Relaxed structures from a DFT study of Cl on S's site in free-standing monolayer WSSe (Janus 2H)

They can include metastable forms and reference structures, such as a clean host or a free molecule. Learned potentials proposed many of the starting structures, and made any amorphous part.

A slab (ClS35Se36W36, charge +2, net moment 1 μB), relaxed in r2SCAN+rVV10:
108
Lattice="19.4011 0 0 -9.7005 16.8018 0 0 0 19" pbc="T T F"
Se 6.462 1.867 7.842
Se 9.7 1.871 7.837
Se 12.939 1.867 7.839
Se -1.621 4.657 7.849
Se 1.622 4.657 7.849
Se 4.85 4.667 7.846
Se 8.085 4.665 7.838
Se 11.316 4.666 7.837
Se 14.552 4.668 7.845
Se -3.237 7.463 7.84
Se 0 7.459 7.847
Se 3.238 7.462 7.84
Se 6.466 7.464 7.835
Se 9.701 7.47 7.834
Se 12.936 7.465 7.835
Se -4.851 10.27 7.837
Se -1.614 10.263 7.837
Se 1.615 10.263 7.836
Se 4.852 10.269 7.835
Se 8.088 10.266 7.836
Se 11.315 10.267 7.837
Se -6.467 13.068 7.844
Se -3.239 13.068 7.839
Se -0.001 13.071 7.837
Se 3.239 13.068 7.836
Se 6.469 13.068 7.841
Se 9.702 13.072 7.843
Se -4.858 15.876 7.847
Se -1.618 15.869 7.841
Se 1.616 15.869 7.839
Se 4.859 15.876 7.843
Se 8.097 15.866 7.85
Se 0.001 1.869 7.905
Se 3.231 1.875 7.854
Se 16.172 1.876 7.851
Se -8.094 15.866 7.852
W 6.469 0.001 9.543
W 9.7 0.01 9.538
W 12.932 0 9.539
W 16.182 0.003 9.548
W 8.078 2.798 9.539
W 11.323 2.798 9.537
W 14.546 2.805 9.548
W -3.231 5.6 9.549
W 0 5.59 9.549
W 3.232 5.6 9.549
W 6.475 5.599 9.54
W 9.701 5.608 9.535
W 12.927 5.599 9.539
W -4.852 8.406 9.537
W -1.625 8.395 9.54
W 1.625 8.395 9.539
W 4.854 8.406 9.536
W 8.079 8.397 9.535
W 11.323 8.397 9.535
W -3.228 11.196 9.537
W 0.001 11.207 9.536
W 3.229 11.197 9.535
W 6.475 11.195 9.537
W 9.701 11.206 9.539
W 12.928 11.195 9.539
W -8.08 13.995 9.549
W -4.852 14.009 9.543
W -1.624 13.997 9.538
W 1.625 13.997 9.536
W 4.853 14.008 9.538
W 8.082 13.995 9.548
W 3.221 0.003 9.552
W 1.648 2.817 9.56
W 4.856 2.806 9.552
W 17.755 2.816 9.56
W 9.701 16.772 9.559
S 3.25 1.867 11.086
S 6.472 1.866 11.077
S 9.701 1.872 11.069
S 12.93 1.865 11.073
S 16.151 1.866 11.084
S -1.623 4.678 11.087
S 1.623 4.678 11.087
S 4.858 4.676 11.077
S 8.09 4.667 11.069
S 11.312 4.666 11.068
S 14.543 4.674 11.076
S -3.24 7.471 11.072
S 0.001 7.468 11.069
S 3.241 7.472 11.072
S 6.467 7.468 11.069
S 9.701 7.471 11.066
S 12.935 7.467 11.069
S -4.85 10.27 11.068
S -1.613 10.265 11.067
S 1.615 10.265 11.066
S 4.851 10.271 11.066
S 8.087 10.263 11.068
S 11.314 10.263 11.068
S -6.461 13.06 11.073
S -3.237 13.065 11.069
S 0.001 13.071 11.066
S 3.238 13.065 11.066
S 6.462 13.06 11.07
S 9.701 13.062 11.078
S -8.08 15.853 11.086
S -4.852 15.873 11.075
S -1.613 15.867 11.069
S 1.615 15.867 11.066
S 4.853 15.872 11.071
S 8.08 15.853 11.084
Cl 0 1.868 11.166

A slab (ClS35Se36W36, charge +1), relaxed in r2SCAN+rVV10:
108
Lattice="19.4011 0 0 -9.7005 16.8018 0 0 0 19" pbc="T T F"
Se 6.466 1.868 7.846
Se 9.7 1.867 7.84
Se 12.934 1.868 7.841
Se 16.171 1.876 7.848
Se -1.624 4.66 7.849
Se 4.852 4.666 7.847
Se 8.084 4.667 7.84
Se 11.317 4.667 7.839
Se 14.55 4.667 7.844
Se -3.235 7.466 7.841
Se 0 7.46 7.845
Se 3.236 7.465 7.841
Se 6.469 7.466 7.839
Se 9.701 7.467 7.839
Se 12.933 7.467 7.839
Se -4.851 10.268 7.84
Se -1.617 10.266 7.839
Se 1.617 10.266 7.838
Se 4.852 10.267 7.838
Se 8.086 10.266 7.839
Se 11.317 10.267 7.841
Se -6.468 13.068 7.845
Se -3.236 13.069 7.842
Se -0.001 13.068 7.839
Se 3.235 13.069 7.838
Se 6.471 13.067 7.841
Se 9.703 13.067 7.847
Se -1.62 15.869 7.842
Se 1.617 15.869 7.839
Se 4.857 15.871 7.844
Se 8.096 15.865 7.85
Se 0 1.867 7.902
Se 3.232 1.876 7.853
Se 1.624 4.659 7.85
Se -8.092 15.865 7.853
Se -4.857 15.872 7.85
W 6.466 0.002 9.545
W 9.701 0 9.539
W 12.935 0.001 9.539
W 16.179 0.005 9.546
W 8.085 2.802 9.541
W 11.316 2.802 9.538
W 14.546 2.801 9.546
W 0 5.589 9.547
W 3.237 5.604 9.548
W 6.47 5.602 9.542
W 9.701 5.601 9.538
W 12.932 5.601 9.54
W 16.164 5.604 9.547
W -1.618 8.399 9.539
W 1.619 8.399 9.539
W 4.854 8.401 9.538
W 8.085 8.4 9.538
W 11.317 8.4 9.538
W 14.549 8.4 9.539
W -3.234 11.2 9.539
W 0.001 11.2 9.537
W 3.235 11.2 9.536
W 6.469 11.198 9.538
W 9.701 11.197 9.542
W 12.933 11.199 9.541
W -4.853 14.001 9.545
W -1.618 14.002 9.54
W 1.618 14.002 9.537
W 4.853 14 9.539
W 8.084 13.996 9.549
W 3.224 0.006 9.553
W 1.645 2.817 9.557
W 4.855 2.802 9.551
W 17.756 2.816 9.556
W -8.082 13.996 9.551
W 9.701 16.769 9.558
S 3.247 1.87 11.086
S 6.475 1.868 11.076
S 9.702 1.867 11.07
S 12.928 1.866 11.07
S 16.152 1.867 11.081
S -1.626 4.679 11.082
S 1.625 4.68 11.083
S 4.858 4.673 11.078
S 8.087 4.669 11.071
S 11.316 4.668 11.07
S 14.543 4.671 11.075
S -3.237 7.473 11.072
S 0.001 7.465 11.069
S 3.238 7.474 11.071
S 6.47 7.469 11.07
S 9.701 7.467 11.069
S 12.932 7.468 11.07
S -4.85 10.266 11.07
S -1.616 10.267 11.068
S 1.618 10.267 11.067
S 4.851 10.267 11.067
S 8.084 10.264 11.07
S 11.318 10.264 11.071
S -6.464 13.06 11.076
S -3.233 13.067 11.071
S 0.001 13.067 11.067
S 3.235 13.067 11.067
S 6.464 13.061 11.071
S 9.7 13.058 11.078
S -8.078 15.855 11.085
S -4.852 15.869 11.075
S -1.615 15.868 11.071
S 1.618 15.868 11.068
S 4.853 15.869 11.068
S 8.078 15.855 11.083
Cl -0.002 1.868 11.162

A slab (ClS35Se36W36, net moment 1 μB), relaxed in r2SCAN+rVV10:
108
Lattice="19.4011 0 0 -9.7005 16.8018 0 0 0 19" pbc="T T F"
Se -8.059 15.847 7.736
Se 8.06 15.847 7.736
Se 3.217 1.886 7.815
Se 6.46 1.871 7.799
Se 9.701 1.869 7.794
Se 12.942 1.871 7.8
Se 16.185 1.886 7.815
Se -1.617 4.656 7.818
Se 1.618 4.656 7.818
Se 4.846 4.664 7.803
Se 8.082 4.665 7.792
Se 11.32 4.665 7.792
Se 14.556 4.664 7.803
Se -3.231 7.463 7.791
Se 0 7.458 7.799
Se 3.232 7.463 7.791
Se 6.465 7.461 7.785
Se 9.701 7.461 7.781
Se 12.937 7.461 7.785
Se -4.845 10.263 7.777
Se -1.614 10.265 7.783
Se 1.615 10.265 7.783
Se 4.846 10.263 7.777
Se 8.082 10.259 7.769
Se 11.32 10.259 7.769
Se -6.457 13.058 7.766
Se -3.23 13.07 7.778
Se 0 13.07 7.783
Se 3.231 13.07 7.778
Se 6.458 13.058 7.766
Se 9.701 13.059 7.76
Se -4.854 15.879 7.79
Se -1.617 15.873 7.789
Se 1.618 15.873 7.789
Se 4.855 15.879 7.79
Se 0 1.87 7.872
W 9.701 16.708 9.403
W 3.216 0.001 9.487
W 6.467 -0.001 9.49
W 9.701 -0.001 9.489
W 12.935 -0.001 9.49
W 16.186 0.001 9.487
W -1.632 2.828 9.541
W 1.633 2.828 9.541
W 4.849 2.802 9.508
W 8.084 2.801 9.493
W 11.318 2.801 9.493
W 14.553 2.802 9.508
W -3.236 5.609 9.504
W 0 5.601 9.512
W 3.237 5.609 9.503
W 6.468 5.602 9.492
W 9.701 5.6 9.487
W 12.934 5.602 9.492
W -4.851 8.403 9.482
W -1.617 8.404 9.489
W 1.618 8.404 9.489
W 4.852 8.403 9.482
W 8.084 8.4 9.476
W 11.318 8.4 9.476
W -6.467 11.197 9.469
W -3.233 11.203 9.477
W 0 11.202 9.48
W 3.234 11.203 9.477
W 6.467 11.197 9.469
W 9.701 11.194 9.463
W -8.076 13.994 9.455
W -4.851 13.998 9.474
W -1.617 14.002 9.481
W 1.618 14.002 9.481
W 4.852 13.998 9.474
W 8.076 13.994 9.455
S 3.245 1.854 11.038
S 6.472 1.863 11.025
S 9.701 1.865 11.021
S 12.93 1.863 11.025
S 16.157 1.854 11.038
S -1.631 4.704 11.05
S 1.632 4.704 11.05
S 4.857 4.675 11.031
S 8.086 4.67 11.02
S 11.315 4.67 11.021
S 14.545 4.675 11.031
S -3.239 7.484 11.021
S 0 7.481 11.025
S 3.24 7.484 11.021
S 6.471 7.474 11.013
S 9.701 7.472 11.009
S 12.931 7.474 11.013
S -4.853 10.273 11.006
S -1.618 10.275 11.012
S 1.619 10.275 11.012
S 4.853 10.273 11.006
S 8.086 10.27 11
S 11.315 10.27 11
S -6.471 13.064 10.998
S -3.237 13.068 11.007
S 0 13.069 11.01
S 3.237 13.068 11.007
S 6.472 13.064 10.998
S 9.701 13.064 10.982
S -8.104 15.856 10.995
S -4.86 15.862 11.008
S -1.617 15.864 11.017
S 1.618 15.864 11.017
S 4.86 15.862 11.008
S 8.104 15.856 10.996
Cl 0.001 2.053 11.264

A slab (ClS35Se36W36, net moment 1 μB), relaxed in r2SCAN+rVV10:
108
Lattice="19.4011 0 0 -9.7005 16.8018 0 0 0 19" pbc="T T F"
Se 3.247 1.869 7.823
Se 6.469 1.868 7.837
Se 9.701 1.866 7.831
Se 12.932 1.868 7.836
Se 16.154 1.868 7.822
Se -1.622 4.667 7.839
Se 1.625 4.668 7.839
Se 4.854 4.667 7.836
Se 8.086 4.667 7.831
Se 11.316 4.667 7.831
Se 14.548 4.667 7.835
Se -3.237 7.464 7.834
Se 0 7.456 7.838
Se 3.238 7.465 7.834
Se 6.47 7.466 7.831
Se 9.701 7.468 7.831
Se 12.932 7.466 7.831
Se -4.852 10.269 7.831
Se -1.617 10.265 7.83
Se 1.618 10.265 7.83
Se 4.853 10.269 7.831
Se 8.086 10.27 7.833
Se 11.316 10.27 7.832
Se -6.47 13.072 7.837
Se -3.235 13.068 7.83
Se 0 13.067 7.83
Se 3.235 13.068 7.83
Se 6.47 13.072 7.837
Se 9.701 13.073 7.844
Se -8.094 15.874 7.847
Se -4.856 15.873 7.841
Se -1.617 15.868 7.83
Se 1.618 15.868 7.83
Se 4.856 15.872 7.841
Se 8.095 15.874 7.847
Se 0 1.886 7.918
W 3.228 0.011 9.544
W 6.471 -0.001 9.532
W 12.93 -0.001 9.531
W 16.174 0.011 9.543
W 1.707 2.811 9.541
W 4.852 2.793 9.539
W 8.09 2.801 9.531
W 11.312 2.801 9.531
W 14.55 2.793 9.538
W 17.694 2.807 9.54
W 0.002 5.591 9.539
W 3.242 5.601 9.537
W 6.473 5.6 9.531
W 9.701 5.601 9.529
W 12.93 5.6 9.531
W 16.161 5.6 9.536
W -1.615 8.4 9.53
W 1.616 8.401 9.53
W 4.856 8.402 9.529
W 8.084 8.403 9.53
W 11.318 8.403 9.529
W 14.546 8.402 9.529
W -3.234 11.201 9.528
W 0 11.199 9.527
W 3.234 11.201 9.528
W 6.469 11.2 9.531
W 9.701 11.199 9.534
W 12.933 11.2 9.531
W -8.081 14.005 9.544
W -4.847 14.002 9.533
W -1.618 14.001 9.528
W 1.618 14.001 9.527
W 4.848 14.001 9.533
W 8.082 14.005 9.544
W 0 16.8 9.528
W 9.701 16.767 9.559
S 3.265 1.858 11.096
S 6.477 1.865 11.062
S 9.701 1.864 11.06
S 12.925 1.865 11.061
S 16.136 1.858 11.097
S -1.633 4.676 11.065
S 1.635 4.677 11.066
S 4.861 4.668 11.063
S 8.088 4.667 11.061
S 11.314 4.667 11.06
S 14.542 4.667 11.062
S -3.238 7.473 11.059
S 0 7.466 11.059
S 3.239 7.474 11.059
S 6.47 7.468 11.059
S 9.701 7.468 11.058
S 12.932 7.468 11.059
S -4.85 10.268 11.058
S -1.616 10.268 11.058
S 1.617 10.268 11.058
S 4.851 10.268 11.058
S 8.084 10.267 11.061
S 11.318 10.267 11.062
S -6.461 13.064 11.064
S -3.231 13.066 11.059
S 0 13.067 11.056
S 3.232 13.066 11.059
S 6.462 13.064 11.064
S 9.701 13.063 11.068
S -8.072 15.859 11.081
S -4.847 15.868 11.061
S -1.614 15.866 11.059
S 1.615 15.866 11.059
S 4.848 15.868 11.061
S 8.073 15.859 11.081
Cl 0.002 1.863 11.178

A slab (ClS35Se36W36, net moment 1 μB), relaxed in r2SCAN+rVV10:
108
Lattice="19.4011 0 0 -9.7005 16.8018 0 0 0 19" pbc="T T F"
Se 16.137 1.858 7.736
Se -1.624 4.699 7.736
Se 3.224 1.873 7.814
Se 6.463 1.867 7.788
Se 9.695 1.866 7.776
Se 12.921 1.865 7.765
Se 1.624 4.643 7.813
Se 4.845 4.665 7.799
Se 8.078 4.669 7.782
Se 11.31 4.67 7.769
Se 14.543 4.672 7.761
Se -3.237 7.481 7.766
Se 0.007 7.459 7.789
Se 3.233 7.459 7.796
Se 6.464 7.467 7.789
Se 9.696 7.471 7.78
Se 12.929 7.474 7.77
Se -4.852 10.273 7.776
Se -1.613 10.269 7.777
Se 1.62 10.265 7.786
Se 4.852 10.267 7.791
Se 8.083 10.271 7.789
Se 11.314 10.273 7.783
Se -6.469 13.071 7.789
Se -3.234 13.071 7.781
Se 0.002 13.067 7.781
Se 3.239 13.067 7.786
Se 6.475 13.073 7.796
Se 9.7 13.073 7.799
Se -8.094 15.873 7.814
Se -4.858 15.873 7.795
Se -1.619 15.868 7.781
Se 1.618 15.865 7.777
Se 4.862 15.868 7.789
Se 8.109 15.874 7.812
Se 0.002 1.866 7.87
W 17.704 2.847 9.403
W 3.235 0 9.508
W 6.471 -0.001 9.485
W 9.702 -0.001 9.475
W 12.932 0.004 9.472
W 16.178 0.016 9.485
W 1.649 2.799 9.538
W 4.86 2.798 9.5
W 8.086 2.801 9.48
W 11.314 2.802 9.469
W 14.541 2.797 9.455
W -3.236 5.612 9.455
W -0.008 5.585 9.485
W 3.234 5.598 9.504
W 6.469 5.601 9.489
W 9.7 5.601 9.475
W 12.928 5.604 9.463
W -4.853 8.403 9.469
W -1.62 8.402 9.473
W 1.616 8.401 9.488
W 4.851 8.4 9.489
W 8.083 8.401 9.484
W 11.317 8.402 9.475
W -6.466 11.199 9.48
W -3.232 11.201 9.476
W 0.001 11.2 9.48
W 3.233 11.202 9.486
W 6.468 11.202 9.489
W 9.702 11.2 9.489
W -8.077 13.995 9.5
W -4.847 13.999 9.486
W -1.615 14.001 9.479
W 1.618 14.002 9.479
W 4.85 14.003 9.488
W 8.086 14.002 9.504
W -9.684 16.774 9.538
S 3.274 1.861 11.046
S 6.484 1.864 11.018
S 9.706 1.867 11.004
S 12.933 1.872 10.998
S 16.168 1.89 10.995
S -1.637 4.656 10.995
S 1.612 4.683 11.035
S 4.86 4.669 11.028
S 8.091 4.667 11.011
S 11.32 4.668 11
S 14.548 4.669 10.982
S -3.238 7.466 10.998
S -0.009 7.462 11.007
S 3.233 7.474 11.022
S 6.47 7.468 11.017
S 9.704 7.466 11.008
S 12.935 7.465 11
S -4.847 10.264 11.005
S -1.618 10.265 11.007
S 1.614 10.27 11.015
S 4.85 10.269 11.017
S 8.085 10.265 11.017
S 11.322 10.263 11.011
S -6.456 13.056 11.018
S -3.228 13.064 11.01
S 0.001 13.068 11.009
S 3.231 13.071 11.015
S 6.462 13.066 11.022
S 9.704 13.059 11.028
S -8.058 15.837 11.046
S -4.838 15.862 11.022
S -1.61 15.867 11.01
S 1.619 15.871 11.006
S 4.851 15.88 11.006
S 8.068 15.865 11.035
Cl 0.162 1.774 11.264

A slab (ClS35Se36W36, charge +1), relaxed in HSE06:
108
Lattice="19.3317 0 0 -9.6658 16.7417 0 0 0 19" pbc="T T F"
Se 6.443 1.862 7.849
Se 9.666 1.861 7.845
Se 8.055 4.651 7.846
Se 11.277 4.651 7.846
Se 6.445 7.44 7.846
Se 9.666 7.44 7.844
Se 12.887 7.44 7.846
Se -4.834 10.23 7.845
Se -1.611 10.228 7.846
Se 1.612 10.229 7.846
Se 4.834 10.231 7.846
Se 8.056 10.23 7.846
Se 11.276 10.23 7.845
Se -6.446 13.021 7.848
Se -3.224 13.022 7.844
Se 0 13.021 7.844
Se 3.225 13.022 7.846
Se -1.613 15.813 7.845
Se 1.613 15.813 7.846
Se 0 1.861 7.911
Se 3.218 1.87 7.861
Se 12.889 1.862 7.85
Se 16.114 1.87 7.862
Se -1.618 4.643 7.862
Se 1.617 4.644 7.861
Se 4.833 4.651 7.854
Se 14.499 4.65 7.855
Se -3.223 7.439 7.85
Se 0 7.433 7.855
Se 3.224 7.439 7.85
Se 6.447 13.021 7.85
Se 9.666 13.021 7.853
Se -8.065 15.81 7.86
Se -4.841 15.816 7.853
Se 4.841 15.815 7.855
Se 8.066 15.81 7.861
W 6.443 0.002 9.542
W 9.665 0 9.539
W 12.888 0.002 9.544
W 8.056 2.792 9.541
W 11.276 2.792 9.541
W 6.447 5.582 9.543
W 9.666 5.581 9.54
W 12.885 5.582 9.544
W -1.613 8.37 9.544
W 1.613 8.37 9.544
W 4.836 8.371 9.542
W 8.056 8.37 9.54
W 11.276 8.37 9.54
W 14.496 8.371 9.541
W -3.223 11.161 9.538
W 0 11.16 9.539
W 3.223 11.161 9.54
W 6.446 11.159 9.542
W 9.666 11.158 9.543
W 12.887 11.159 9.54
W -4.835 13.951 9.542
W -1.612 13.952 9.538
W 1.612 13.952 9.539
W 4.836 13.95 9.544
W 3.213 0.005 9.553
W 16.12 0.005 9.554
W 1.638 2.806 9.563
W 4.838 2.791 9.552
W 14.494 2.791 9.553
W 17.694 2.806 9.565
W -3.226 5.584 9.554
W 0 5.57 9.555
W 3.225 5.584 9.553
W -8.053 13.946 9.551
W 8.054 13.946 9.553
W 9.666 16.711 9.563
S 3.239 1.861 11.084
S 6.452 1.86 11.071
S 9.665 1.86 11.066
S 12.879 1.86 11.072
S 16.093 1.861 11.086
S -1.621 4.665 11.086
S 1.621 4.665 11.085
S 4.842 4.655 11.076
S 8.058 4.651 11.068
S 11.274 4.651 11.069
S 14.49 4.655 11.077
S -3.227 7.449 11.073
S 0 7.441 11.072
S 3.227 7.448 11.072
S 6.447 7.442 11.069
S 9.666 7.44 11.067
S 12.885 7.443 11.069
S -4.833 10.231 11.066
S -1.611 10.233 11.066
S 1.611 10.232 11.067
S 4.834 10.231 11.068
S 8.055 10.227 11.069
S 11.278 10.228 11.068
S -6.439 13.014 11.071
S -3.222 13.021 11.065
S 0 13.022 11.064
S 3.221 13.021 11.067
S 6.44 13.014 11.072
S 9.667 13.011 11.076
S -8.047 15.796 11.084
S -4.833 15.811 11.07
S -1.611 15.811 11.065
S 1.61 15.811 11.066
S 4.833 15.811 11.071
S 8.048 15.796 11.085
Cl 0.001 1.861 11.156

A slab (ClS35Se36W36, net moment 1 μB), relaxed in HSE06:
108
Lattice="19.3317 0 0 -9.6658 16.7417 0 0 0 19" pbc="T T F"
Se 3.243 1.86 7.83
Se 6.449 1.86 7.847
Se 9.666 1.858 7.841
Se 12.882 1.86 7.847
Se 16.086 1.858 7.826
Se 4.838 4.65 7.848
Se 11.275 4.65 7.842
Se 14.495 4.649 7.847
Se 8.057 4.65 7.842
Se -3.225 7.437 7.845
Se 0.001 7.43 7.85
Se 3.227 7.439 7.846
Se 6.447 7.441 7.843
Se 9.666 7.443 7.842
Se 12.886 7.44 7.843
Se -4.835 10.232 7.843
Se -1.611 10.227 7.843
Se 1.612 10.227 7.843
Se 4.836 10.233 7.843
Se 8.057 10.235 7.844
Se 11.275 10.235 7.844
Se -6.448 13.027 7.848
Se -3.224 13.021 7.842
Se 0 13.018 7.841
Se 3.224 13.021 7.842
Se 6.448 13.027 7.848
Se -1.611 15.809 7.841
Se 1.611 15.809 7.841
Se 0 1.894 7.932
Se -1.614 4.653 7.856
Se 1.618 4.655 7.856
Se 9.666 13.03 7.856
Se -8.069 15.823 7.863
Se -4.838 15.814 7.853
Se 4.837 15.813 7.853
Se 8.069 15.823 7.863
W 6.45 -0.001 9.539
W 4.839 2.78 9.547
W 8.061 2.79 9.537
W 11.271 2.79 9.537
W 14.493 2.778 9.546
W 17.606 2.785 9.549
W 3.234 5.584 9.545
W 6.451 5.58 9.538
W 9.666 5.581 9.536
W 12.882 5.579 9.538
W 16.1 5.583 9.543
W -1.611 8.37 9.538
W 1.611 8.37 9.539
W 4.838 8.373 9.537
W 8.057 8.373 9.536
W 11.276 8.373 9.536
W 14.495 8.373 9.536
W -6.445 11.162 9.538
W -3.222 11.161 9.536
W 0 11.159 9.535
W 3.223 11.161 9.536
W 6.446 11.163 9.538
W 9.666 11.162 9.541
W -4.831 13.95 9.54
W -1.611 13.949 9.535
W 1.611 13.949 9.535
W 4.831 13.949 9.54
W 0 16.738 9.535
W 3.216 16.74 9.539
W 3.22 0.011 9.552
W 16.11 0.011 9.552
W 1.721 2.793 9.551
W 0.004 5.58 9.551
W -8.051 13.956 9.551
W 8.052 13.956 9.551
W 9.666 16.72 9.569
S 3.267 1.847 11.11
S 16.062 1.844 11.111
S 6.458 1.857 11.066
S 9.666 1.856 11.063
S 12.873 1.857 11.066
S 14.487 4.65 11.065
S -1.63 4.659 11.066
S 1.633 4.664 11.07
S 4.847 4.65 11.067
S 8.06 4.65 11.064
S 11.273 4.65 11.064
S -3.227 7.446 11.064
S 0 7.444 11.067
S 3.229 7.448 11.065
S 6.448 7.442 11.063
S 9.667 7.442 11.062
S 12.885 7.441 11.062
S -4.833 10.232 11.062
S -1.611 10.231 11.062
S 1.611 10.232 11.063
S 4.834 10.232 11.062
S 8.055 10.231 11.065
S 11.278 10.231 11.065
S -6.438 13.018 11.069
S -3.219 13.019 11.063
S 0 13.019 11.06
S 3.219 13.019 11.063
S 6.439 13.018 11.069
S 9.666 13.019 11.072
S -8.044 15.805 11.084
S -4.827 15.809 11.066
S -1.608 15.807 11.063
S 1.607 15.807 11.063
S 4.826 15.809 11.065
S 8.043 15.805 11.084
Cl 0.004 1.87 11.174

A slab (ClS35Se36W36, charge -1), relaxed in r2SCAN+rVV10:
108
Lattice="19.4011 0 0 -9.7005 16.8018 0 0 0 19" pbc="T T F"
Se 0 1.889 7.554
Se -4.846 10.262 7.646
Se 4.847 10.262 7.646
Se 8.081 10.257 7.639
Se 11.321 10.257 7.639
Se -6.461 13.063 7.627
Se -3.232 13.071 7.645
Se 0 13.07 7.65
Se 3.233 13.071 7.644
Se 6.462 13.063 7.625
Se 9.701 13.054 7.619
Se -8.083 15.858 7.588
Se -4.858 15.883 7.644
Se 4.86 15.883 7.643
Se 8.085 15.858 7.588
Se 3.184 1.902 7.695
Se 6.447 1.873 7.673
Se 9.7 1.87 7.667
Se 12.955 1.873 7.671
Se 16.218 1.902 7.693
Se -1.612 4.606 7.731
Se 1.613 4.606 7.733
Se 4.848 4.663 7.673
Se 8.081 4.662 7.668
Se 11.32 4.663 7.667
Se 14.555 4.663 7.671
Se 0.001 7.441 7.667
Se -3.225 7.458 7.657
Se 3.227 7.457 7.658
Se 6.464 7.458 7.659
Se 9.701 7.458 7.655
Se 12.938 7.459 7.658
Se -1.614 10.26 7.654
Se 1.615 10.26 7.654
Se -1.62 15.876 7.659
Se 1.62 15.876 7.658
W 0.001 0.042 9.214
W 8.084 8.401 9.348
W 11.318 8.401 9.347
W -6.467 11.204 9.335
W -3.235 11.203 9.344
W 0.001 11.204 9.348
W 3.236 11.204 9.343
W 6.468 11.205 9.334
W 9.701 11.197 9.328
W -4.857 14.006 9.334
W -1.618 14.003 9.347
W 1.619 14.003 9.346
W 4.859 14.006 9.333
W 8.089 13.997 9.307
W 11.313 13.997 9.308
W -6.499 16.791 9.331
W 6.5 16.791 9.33
W 6.455 -0.002 9.356
W 9.701 0 9.358
W 12.947 -0.002 9.354
W -1.48 2.709 9.423
W 1.48 2.708 9.424
W 4.848 2.818 9.382
W 8.079 2.795 9.366
W 11.323 2.795 9.365
W 14.554 2.818 9.38
W 0.001 5.604 9.392
W 3.261 5.614 9.375
W 6.466 5.598 9.366
W 9.701 5.598 9.361
W 12.936 5.598 9.365
W 16.142 5.614 9.374
W -4.844 8.403 9.351
W -1.613 8.397 9.358
W 1.614 8.397 9.359
W 4.845 8.404 9.352
S 9.701 13.072 10.843
S -8.144 15.898 10.826
S 8.145 15.898 10.825
S 3.203 1.842 10.888
S 16.198 1.842 10.886
S 6.46 1.858 10.896
S 9.701 1.862 10.892
S 12.942 1.858 10.894
S -1.632 4.669 10.891
S 1.632 4.668 10.892
S 4.857 4.675 10.911
S 8.086 4.665 10.893
S 11.317 4.665 10.892
S 14.545 4.674 10.909
S -3.235 7.483 10.896
S 0 7.478 10.903
S 3.236 7.483 10.898
S 6.468 7.476 10.883
S 9.701 7.473 10.881
S 12.934 7.476 10.882
S -4.854 10.277 10.873
S -1.618 10.274 10.877
S 1.619 10.275 10.877
S 4.855 10.278 10.873
S 8.086 10.276 10.866
S 11.316 10.275 10.866
S -6.48 13.079 10.859
S -3.243 13.073 10.87
S 0.001 13.071 10.877
S 3.244 13.073 10.869
S 6.481 13.08 10.858
S -4.879 15.866 10.869
S -1.622 15.865 10.882
S 1.624 15.865 10.881
S 4.879 15.867 10.867
Cl -0.002 2.195 11.447

A slab (ClS35Se36W36, charge -1), relaxed in r2SCAN+rVV10:
108
Lattice="19.4011 0 0 -9.7005 16.8018 0 0 0 19" pbc="T T F"
Se 0 1.866 7.588
Se 3.192 1.898 7.798
Se 6.456 1.868 7.769
Se 9.701 1.867 7.771
Se 12.946 1.868 7.77
Se 16.21 1.898 7.799
Se -1.623 4.614 7.799
Se 1.624 4.614 7.798
Se 4.858 4.671 7.771
Se 8.085 4.667 7.772
Se 11.317 4.667 7.772
Se 14.544 4.67 7.772
Se 0 7.44 7.77
Se -3.229 7.456 7.769
Se 3.23 7.456 7.769
Se 6.468 7.468 7.772
Se 9.701 7.467 7.772
Se 12.934 7.467 7.772
Se -4.851 10.267 7.77
Se -1.616 10.26 7.772
Se 1.617 10.26 7.772
Se 4.852 10.267 7.771
Se 8.084 10.266 7.772
Se 11.318 10.266 7.772
Se -6.474 13.076 7.769
Se -3.24 13.072 7.772
Se 0.001 13.068 7.768
Se 3.24 13.072 7.772
Se 6.474 13.077 7.769
Se 9.701 13.059 7.772
Se -8.132 15.888 7.799
Se -4.873 15.881 7.77
Se -1.623 15.871 7.772
Se 1.624 15.871 7.772
Se 4.874 15.881 7.771
Se 8.133 15.888 7.799
W 3.218 0.009 9.472
W 6.454 0.002 9.468
W 9.701 0.001 9.466
W 12.947 0.002 9.469
W 16.184 0.009 9.473
W 0 0.18 9.469
W -1.46 2.709 9.469
W 1.46 2.709 9.469
W 4.868 2.826 9.476
W 8.08 2.795 9.468
W 11.321 2.795 9.468
W 14.534 2.825 9.477
W 0 5.581 9.472
W 3.265 5.602 9.476
W 6.471 5.602 9.471
W 9.701 5.6 9.469
W 12.932 5.602 9.471
W 16.137 5.602 9.477
W -4.844 8.399 9.468
W -1.612 8.388 9.468
W 1.613 8.388 9.468
W 4.845 8.399 9.468
W 8.084 8.401 9.469
W 11.318 8.401 9.469
W -6.465 11.206 9.468
W -3.234 11.2 9.466
W 0 11.199 9.465
W 3.235 11.2 9.466
W 6.465 11.206 9.468
W 9.701 11.197 9.471
W -4.859 14.011 9.468
W -1.618 14.002 9.465
W 1.618 14.002 9.466
W 4.86 14.011 9.469
W 8.098 13.973 9.477
W 11.304 13.973 9.477
S 3.203 1.886 10.982
S 6.465 1.865 11.005
S 9.701 1.865 10.997
S 12.936 1.865 11.006
S 16.199 1.886 10.983
S -1.618 4.63 10.983
S 1.619 4.63 10.982
S 4.865 4.675 11.011
S 8.087 4.664 10.998
S 11.315 4.664 10.999
S 14.537 4.675 11.012
S 0 7.448 11
S -3.231 7.466 11.005
S 3.231 7.466 11.005
S 6.466 7.471 10.998
S 9.701 7.467 10.998
S 12.936 7.471 10.998
S -4.848 10.268 10.997
S -1.615 10.262 10.993
S 1.616 10.262 10.993
S 4.849 10.268 10.997
S 8.08 10.266 10.998
S 11.322 10.266 10.998
S -6.466 13.07 11.005
S -3.237 13.071 10.993
S 0 13.067 10.994
S 3.237 13.071 10.993
S 6.467 13.07 11.006
S 9.701 13.051 11.012
S -8.116 15.885 10.983
S -4.866 15.877 11
S -1.621 15.869 10.993
S 1.622 15.869 10.993
S 4.867 15.877 11.001
S 8.117 15.885 10.983
Cl 0.001 1.866 11.412
